Relaxed structures from a DFT study of Si on As's site at the As core of the 30° Shockley partial in GaAs (F-43m)

They can include metastable forms and reference structures, such as a clean host or a free molecule. Learned potentials proposed many of the starting structures, and made any amorphous part.

The defect in the dipole's cell (As287Ga288Si, charge -1), relaxed in r2SCAN:
576
Lattice="21.4436 -19.6645 0.9696 20.3312 19.6645 -0.8532 0 0 16.0337" pbc="T T T"
As 12.494 9.409 -0.362
Ga 28.723 10.229 -0.287
As 17.194 6.132 -0.185
As 24.15 6.122 -0.153
Ga 19.513 6.941 -0.152
Ga 26.456 6.938 -0.207
As 19.488 9.395 -0.164
As 26.426 9.388 -0.21
Ga 14.829 10.217 -0.235
Ga 21.805 10.209 -0.158
As 14.856 12.678 -0.207
Ga 24.118 13.482 -0.151
Ga 17.25 3.678 -0.12
Ga 24.215 3.67 -0.1
As 21.807 12.663 -0.122
Ga 17.188 13.489 -0.133
As 24.147 15.934 -0.077
Ga 22.022 0.398 0.043
As 17.253 15.944 -0.048
Ga 19.585 16.778 -0.02
As 12.959 -0.452 0.126
Ga 15.198 0.403 0.058
Ga 26.859 -2.858 0.234
Ga 12.972 -2.907 0.291
As 31.642 -3.584 0.392
Ga 10.734 -6.296 0.472
Ga 31.623 -6.066 0.493
As 10.749 -3.9 0.463
As 8.395 -7.006 0.594
Ga 6.114 -2.887 0.707
As 6.144 -0.416 0.843
Ga 34 -2.807 0.859
Ga 3.913 0.436 0.967
As 41.224 -0.423 1.098
Ga 38.936 0.411 1.158
As 4.224 2.882 1.204
As 34.161 -0.364 1.276
Ga 6.588 3.686 1.266
As 6.638 6.146 1.371
Ga 34.489 3.747 1.503
As 34.527 6.188 1.533
Ga 8.984 6.929 1.553
Ga 11.328 10.255 1.615
As 9.573 -0.62 1.716
As 11.421 2.796 1.673
As 32.189 2.995 1.672
As 13.686 6.127 1.718
Ga 29.908 6.997 1.67
As 29.892 9.435 1.693
Ga 13.73 3.666 1.791
Ga 27.677 3.679 1.847
As 27.621 6.134 1.789
Ga 16.012 6.943 1.803
As 16 9.401 1.783
As 22.962 9.39 1.842
Ga 18.325 10.213 1.837
Ga 25.272 10.206 1.803
As 25.267 12.656 1.834
As 18.43 2.856 1.908
As 25.38 2.855 1.908
Ga 20.741 3.67 1.918
As 20.678 6.123 1.86
Ga 22.991 6.937 1.851
As 18.34 12.669 1.874
Ga 20.661 13.488 1.892
As 23.217 -0.42 2.046
As 30.041 -0.408 1.951
Ga 25.517 0.403 2.006
As 20.713 15.943 1.976
Ga 23.032 16.774 1.955
As 16.279 -0.417 2.115
Ga 11.748 0.371 2.071
Ga 18.572 0.406 2.07
As 18.731 -16.789 2.207
Ga 21.044 -15.96 2.174
As 21.108 -13.504 2.249
As 21.042 -3.686 2.188
Ga 16.403 -2.869 2.217
Ga 23.353 -2.871 2.19
Ga 16.499 -12.669 2.31
Ga 23.43 -12.686 2.26
As 16.502 -10.22 2.333
As 23.451 -10.229 2.287
Ga 18.811 -9.405 2.289
Ga 25.776 -9.415 2.331
As 18.789 -6.953 2.272
As 25.767 -6.957 2.304
Ga 21.1 -6.139 2.255
As 14.113 -3.704 2.305
As 28.051 -3.678 2.282
Ga 30.372 -2.82 2.318
Ga 14.154 -6.155 2.352
Ga 28.092 -6.134 2.376
Ga 9.568 -2.985 2.396
Ga 32.169 0.655 2.373
As 30.449 -10.257 2.482
Ga 11.878 -9.441 2.467
As 11.863 -7.003 2.496
As 32.793 -6.932 2.533
Ga 7.239 -6.189 2.611
As 7.26 -3.748 2.663
Ga 7.52 0.393 2.732
Ga 35.135 -6.149 2.755
As 35.191 -3.691 2.841
Ga 37.547 -2.889 2.935
As 2.832 -0.425 2.975
Ga 0.551 0.418 3.036
As 37.789 -0.436 3.144
Ga 35.507 0.366 3.241
As 7.796 2.817 3.259
As 35.617 2.855 3.457
Ga 10.167 3.579 3.597
As 10.164 6.069 3.591
Ga 33.38 6.988 3.559
As 12.494 9.405 3.647
Ga 31.083 3.847 3.687
As 31.05 6.261 3.677
Ga 12.49 6.928 3.696
Ga 28.738 10.228 3.717
As 14.923 2.85 3.841
As 28.84 2.861 3.839
As 17.188 6.124 3.824
Ga 26.464 6.95 3.798
As 19.489 9.393 3.843
As 26.433 9.4 3.797
Ga 14.825 10.22 3.775
As 14.846 12.683 3.804
As 21.915 2.853 3.932
Ga 17.247 3.668 3.892
Ga 24.217 3.671 3.906
As 24.158 6.125 3.853
Ga 19.509 6.938 3.857
Ga 21.807 10.211 3.85
As 21.819 12.668 3.884
Ga 17.179 13.488 3.881
Ga 24.134 13.489 3.856
As 24.186 15.947 3.929
Ga 22.059 0.402 4.042
Ga 28.911 0.381 3.976
As 17.235 15.944 3.973
Ga 19.565 16.774 3.993
As 19.767 -0.418 4.064
As 26.626 -0.422 4.054
Ga 15.054 0.404 4.088
As 22.186 -16.784 4.172
Ga 17.579 -15.964 4.229
Ga 24.518 -15.956 4.182
As 17.577 -3.691 4.217
As 24.53 -3.692 4.218
Ga 19.877 -2.87 4.184
As 12.735 -0.438 4.197
As 17.641 -13.505 4.296
As 24.586 -13.499 4.268
Ga 19.951 -12.685 4.262
Ga 26.919 -12.685 4.332
As 19.966 -10.228 4.29
Ga 15.35 -9.412 4.35
Ga 22.283 -9.412 4.288
As 15.328 -6.965 4.339
As 22.265 -6.957 4.269
Ga 17.63 -6.142 4.279
Ga 24.586 -6.145 4.293
Ga 12.938 -2.885 4.301
Ga 26.847 -2.866 4.25
As 13.051 -10.243 4.437
As 26.951 -10.222 4.351
As 29.298 -6.932 4.406
As 31.659 -3.582 4.397
Ga 29.286 -9.407 4.458
Ga 10.674 -6.137 4.485
Ga 31.628 -6.065 4.498
As 10.635 -3.662 4.494
As 8.386 -6.991 4.601
Ga 6.178 -2.898 4.715
As 6.421 -0.435 4.81
Ga 34.04 -2.845 4.851
Ga 4.097 0.411 4.936
Ga 32.254 0.65 4.857
As 41.151 -0.425 5.128
Ga 38.865 0.414 5.201
As 4.252 2.871 5.202
As 34.378 -0.431 5.272
Ga 6.603 3.671 5.257
As 6.648 6.135 5.365
Ga 34.511 3.751 5.482
As 34.536 6.191 5.542
As 32.227 2.975 5.635
Ga 8.988 6.926 5.556
Ga 11.327 10.255 5.623
As 11.382 2.782 5.71
As 13.675 6.111 5.732
Ga 29.903 7.007 5.708
As 29.89 9.443 5.713
Ga 13.719 3.644 5.812
Ga 27.669 3.684 5.825
As 27.616 6.139 5.797
Ga 16.006 6.934 5.812
As 15.996 9.394 5.789
As 22.96 9.387 5.85
Ga 18.324 10.207 5.844
Ga 25.27 10.199 5.813
As 25.259 12.648 5.849
As 30.242 -0.35 5.945
As 18.436 2.856 5.914
As 25.374 2.856 5.917
Ga 20.746 3.67 5.925
As 20.68 6.122 5.867
Ga 22.992 6.935 5.856
As 18.343 12.664 5.878
Ga 20.664 13.487 5.896
Ga 18.591 0.406 6.042
Ga 25.481 0.402 6.045
As 20.72 15.943 5.973
Ga 23.038 16.78 5.95
As 16.303 -0.423 6.062
As 23.192 -0.423 6.074
As 18.717 -16.787 6.219
Ga 21.034 -15.957 6.186
As 21.039 -3.688 6.204
Ga 16.409 -2.875 6.21
Ga 23.349 -2.873 6.202
As 21.103 -13.501 6.26
Ga 16.505 -12.667 6.316
Ga 23.424 -12.679 6.27
As 16.505 -10.218 6.346
As 23.451 -10.222 6.296
Ga 18.813 -9.405 6.3
Ga 25.778 -9.407 6.342
As 18.788 -6.953 6.287
As 25.775 -6.948 6.313
Ga 14.162 -6.161 6.346
Ga 21.099 -6.14 6.268
As 14.119 -3.711 6.286
As 28.074 -3.658 6.286
Ga 30.4 -2.783 6.316
Ga 11.628 0.378 6.27
Ga 11.878 -9.443 6.44
As 11.866 -7.004 6.435
Ga 28.104 -6.12 6.382
As 30.451 -10.26 6.488
As 32.789 -6.932 6.544
Ga 7.232 -6.211 6.632
Ga 9.529 -3.011 6.622
As 7.227 -3.772 6.713
Ga 35.129 -6.147 6.775
As 35.175 -3.688 6.876
As 2.873 -0.417 6.912
Ga 7.352 0.428 6.944
Ga 37.526 -2.878 6.956
Ga 0.584 0.419 6.99
As 37.704 -0.419 7.2
As 9.519 -0.619 7.259
Ga 35.41 0.444 7.332
As 7.76 2.85 7.29
As 35.6 2.901 7.478
Ga 10.151 3.597 7.633
As 10.154 6.08 7.604
Ga 33.373 6.993 7.564
Ga 31.085 3.729 7.672
As 31.07 6.181 7.675
Ga 12.487 6.931 7.707
As 12.493 9.406 7.655
Ga 28.724 10.227 7.729
As 28.812 2.885 7.837
As 17.194 6.131 7.832
Ga 26.457 6.938 7.81
As 26.427 9.389 7.807
Ga 14.828 10.214 7.782
As 14.855 12.676 7.809
Ga 28.998 0.441 7.91
As 14.945 2.849 7.851
As 21.911 2.851 7.943
Ga 17.256 3.679 7.897
Ga 24.216 3.67 7.917
As 24.15 6.122 7.863
Ga 19.514 6.941 7.865
As 19.488 9.394 7.853
Ga 21.805 10.208 7.859
As 21.807 12.662 7.894
Ga 17.187 13.487 7.884
Ga 24.118 13.479 7.867
As 24.141 15.932 7.942
As 26.699 -0.409 8.031
As 17.252 15.943 7.969
Ga 19.584 16.777 7.996
As 19.723 -0.417 8.082
Ga 15.211 0.409 8.072
Ga 22.023 0.398 8.061
As 22.195 -16.785 8.171
Ga 17.579 -15.959 8.245
Ga 24.527 -15.959 8.182
As 17.561 -3.686 8.229
As 24.54 -3.684 8.224
Ga 19.864 -2.868 8.194
As 12.966 -0.458 8.164
As 17.639 -13.502 8.308
As 24.59 -13.502 8.267
Ga 19.951 -12.683 8.273
Ga 26.925 -12.699 8.334
As 19.97 -10.227 8.299
Ga 22.286 -9.409 8.298
As 22.272 -6.954 8.277
Ga 17.619 -6.139 8.289
Ga 24.592 -6.139 8.3
Ga 12.989 -2.92 8.307
Ga 26.859 -2.857 8.251
As 13.03 -10.224 8.444
As 26.952 -10.232 8.356
Ga 15.338 -9.411 8.359
As 15.313 -6.96 8.352
As 29.294 -6.936 8.415
As 31.642 -3.584 8.409
Ga 29.284 -9.411 8.465
Ga 10.734 -6.304 8.486
Ga 31.622 -6.067 8.509
As 10.758 -3.897 8.494
As 8.394 -7.006 8.613
Ga 6.107 -2.902 8.739
Ga 33.999 -2.807 8.875
As 6.144 -0.427 8.876
Ga 3.905 0.438 8.984
As 41.221 -0.424 9.113
Ga 38.933 0.411 9.174
As 4.224 2.882 9.222
As 34.161 -0.365 9.293
Ga 6.59 3.68 9.292
As 6.638 6.141 9.386
Ga 34.489 3.747 9.52
As 34.527 6.188 9.55
Ga 8.983 6.929 9.573
Ga 11.328 10.255 9.632
As 11.425 2.803 9.703
As 32.189 2.995 9.689
As 13.687 6.128 9.737
Ga 29.908 6.997 9.686
As 29.892 9.435 9.71
As 9.583 -0.627 9.789
Ga 13.738 3.669 9.816
As 27.621 6.135 9.805
Ga 16.014 6.944 9.822
As 16 9.401 9.8
Ga 25.272 10.204 9.821
As 18.431 2.856 9.926
As 25.38 2.855 9.925
Ga 20.742 3.67 9.935
Ga 27.678 3.679 9.864
As 20.678 6.123 9.877
Ga 22.991 6.937 9.868
As 22.962 9.389 9.859
Ga 18.325 10.213 9.854
As 18.34 12.669 9.89
As 25.265 12.654 9.853
Ga 20.66 13.487 9.91
As 30.041 -0.408 9.968
Ga 25.518 0.403 10.023
As 20.711 15.943 9.993
Ga 23.029 16.774 9.977
As 16.275 -0.415 10.135
As 23.218 -0.42 10.063
Ga 11.77 0.387 10.109
Ga 18.57 0.406 10.086
As 18.731 -16.789 10.223
Ga 21.044 -15.959 10.191
As 21.042 -3.686 10.206
Ga 16.405 -2.868 10.234
Ga 23.353 -2.871 10.207
As 21.108 -13.503 10.266
Ga 16.499 -12.669 10.327
Ga 23.429 -12.686 10.277
As 23.45 -10.229 10.304
Ga 18.811 -9.406 10.306
Ga 25.775 -9.415 10.348
As 18.789 -6.954 10.29
As 25.767 -6.957 10.321
Ga 21.1 -6.139 10.272
As 14.114 -3.703 10.329
As 28.051 -3.678 10.299
Ga 30.372 -2.82 10.335
As 16.503 -10.22 10.35
Ga 14.155 -6.155 10.368
Ga 28.092 -6.134 10.392
Ga 9.567 -3.017 10.437
Ga 32.169 0.655 10.391
As 30.449 -10.257 10.498
Ga 11.878 -9.441 10.48
As 11.864 -7.003 10.511
As 32.792 -6.933 10.549
Ga 7.238 -6.196 10.635
As 7.254 -3.754 10.691
Ga 35.135 -6.149 10.772
Ga 7.488 0.404 10.777
As 35.19 -3.691 10.857
Ga 37.547 -2.89 10.952
As 2.827 -0.425 10.99
Ga 0.547 0.419 11.049
As 37.789 -0.436 11.161
Ga 35.507 0.367 11.258
As 7.803 2.823 11.284
As 35.616 2.856 11.474
Ga 10.182 3.586 11.641
As 10.163 6.074 11.608
Ga 33.379 6.99 11.575
Ga 31.083 3.848 11.704
As 31.05 6.262 11.694
Ga 12.491 6.932 11.716
As 12.494 9.408 11.664
Ga 28.737 10.228 11.735
As 17.188 6.125 11.842
Ga 26.463 6.949 11.815
As 26.432 9.399 11.814
Ga 14.826 10.221 11.792
As 14.846 12.684 11.821
As 14.925 2.853 11.863
As 21.915 2.853 11.949
As 28.84 2.862 11.856
Ga 17.247 3.669 11.91
Ga 24.217 3.67 11.923
As 24.158 6.124 11.87
Ga 19.509 6.938 11.874
As 19.489 9.394 11.86
Ga 21.807 10.211 11.867
As 21.818 12.667 11.901
Ga 17.179 13.489 11.897
Ga 24.133 13.49 11.876
As 24.187 15.947 11.947
Ga 28.912 0.381 11.993
As 17.235 15.945 11.989
Ga 19.564 16.775 12.011
As 19.764 -0.418 12.08
As 26.626 -0.422 12.072
Ga 15.042 0.405 12.108
Ga 22.057 0.402 12.058
As 22.186 -16.784 12.189
Ga 17.579 -15.964 12.246
Ga 24.518 -15.956 12.204
As 17.575 -3.69 12.235
As 24.53 -3.692 12.235
Ga 19.875 -2.87 12.201
As 12.726 -0.425 12.239
As 17.64 -13.505 12.313
As 24.586 -13.499 12.284
Ga 19.951 -12.685 12.279
Ga 26.92 -12.686 12.35
As 19.966 -10.228 12.307
Ga 22.283 -9.412 12.305
As 22.265 -6.957 12.286
Ga 17.629 -6.141 12.295
Ga 24.586 -6.145 12.31
Ga 12.926 -2.876 12.318
Ga 26.847 -2.866 12.267
As 26.951 -10.223 12.366
Ga 15.349 -9.41 12.366
As 15.326 -6.963 12.358
As 29.298 -6.932 12.423
As 31.659 -3.582 12.414
As 13.05 -10.242 12.453
Ga 29.285 -9.406 12.475
Ga 10.675 -6.137 12.501
Ga 31.629 -6.065 12.515
As 10.634 -3.673 12.53
As 8.386 -6.993 12.622
Ga 6.179 -2.896 12.751
As 6.403 -0.433 12.843
Ga 34.04 -2.844 12.868
Ga 32.255 0.65 12.874
Ga 4.091 0.413 12.951
As 41.152 -0.425 13.144
Ga 38.866 0.414 13.217
As 4.251 2.871 13.22
As 34.378 -0.431 13.289
Ga 6.604 3.671 13.287
As 6.649 6.137 13.381
Ga 34.511 3.753 13.499
As 34.535 6.192 13.559
Ga 8.989 6.929 13.575
Ga 11.328 10.257 13.64
As 11.396 2.783 13.724
As 32.227 2.975 13.652
As 13.68 6.119 13.75
Ga 29.902 7.008 13.725
As 29.889 9.443 13.73
Ga 13.713 3.654 13.829
Ga 27.668 3.684 13.842
As 27.616 6.139 13.814
Ga 16.008 6.939 13.83
As 15.999 9.398 13.806
Ga 25.268 10.198 13.83
As 18.435 2.855 13.932
As 25.373 2.855 13.934
Ga 20.744 3.669 13.942
As 20.679 6.122 13.884
Ga 22.991 6.934 13.873
As 22.959 9.385 13.867
Ga 18.325 10.21 13.861
As 25.258 12.644 13.867
As 18.344 12.666 13.895
Ga 20.665 13.488 13.913
As 30.242 -0.35 13.962
As 20.72 15.943 13.99
Ga 23.039 16.781 13.969
As 16.298 -0.421 14.08
As 23.191 -0.423 14.09
Ga 18.586 0.405 14.057
Ga 25.48 0.402 14.062
As 18.716 -16.787 14.236
Ga 21.034 -15.958 14.204
As 21.038 -3.687 14.221
Ga 16.4 -2.873 14.226
Ga 23.348 -2.873 14.219
As 21.103 -13.501 14.276
Ga 16.505 -12.666 14.333
Ga 23.425 -12.679 14.287
As 23.451 -10.222 14.313
Ga 18.812 -9.404 14.317
As 18.786 -6.953 14.304
As 25.775 -6.948 14.329
Ga 21.097 -6.14 14.284
As 14.111 -3.705 14.304
As 28.074 -3.658 14.303
Ga 30.4 -2.783 14.333
Ga 11.51 0.351 14.29
As 16.504 -10.217 14.363
Ga 25.778 -9.407 14.359
Ga 14.157 -6.155 14.362
Ga 28.104 -6.12 14.399
As 30.451 -10.257 14.505
Ga 11.877 -9.441 14.457
As 11.864 -7.004 14.453
As 32.789 -6.931 14.561
Ga 9.532 -2.918 14.642
Ga 7.227 -6.204 14.651
As 7.248 -3.776 14.732
Ga 35.13 -6.146 14.792
As 35.175 -3.687 14.893
As 2.871 -0.416 14.93
Ga 37.527 -2.878 14.973
Ga 0.585 0.418 15.007
Ga 7.434 0.399 14.958
As 37.706 -0.418 15.217
Si 9.521 -0.616 15.272
Ga 35.411 0.444 15.349
As 7.75 2.848 15.31
As 35.6 2.901 15.495
Ga 10.138 3.596 15.63
As 10.156 6.082 15.62
Ga 33.372 6.995 15.582
Ga 31.084 3.729 15.689
As 31.069 6.181 15.692
Ga 12.486 6.934 15.722
Ga 28.998 0.441 15.926
As 14.942 2.847 15.865
As 28.812 2.885 15.854
As 26.698 -0.409 16.047
As 21.91 2.85 15.96
As 19.721 -0.416 16.098
As 22.194 -16.785 16.188
Ga 24.526 -15.959 16.2
As 17.557 -3.685 16.244
As 24.54 -3.684 16.241
Ga 19.861 -2.868 16.21
Ga 17.58 -15.959 16.262
As 17.64 -13.501 16.325
As 24.59 -13.502 16.284
Ga 19.951 -12.683 16.29
Ga 26.927 -12.698 16.35
As 19.97 -10.227 16.316
Ga 22.286 -9.409 16.315
As 22.272 -6.954 16.294
Ga 17.616 -6.138 16.305
Ga 24.592 -6.139 16.317
As 26.952 -10.231 16.373
Ga 15.337 -9.409 16.375
As 15.31 -6.958 16.367
As 29.294 -6.935 16.433
As 13.028 -10.222 16.462
Ga 29.285 -9.41 16.482
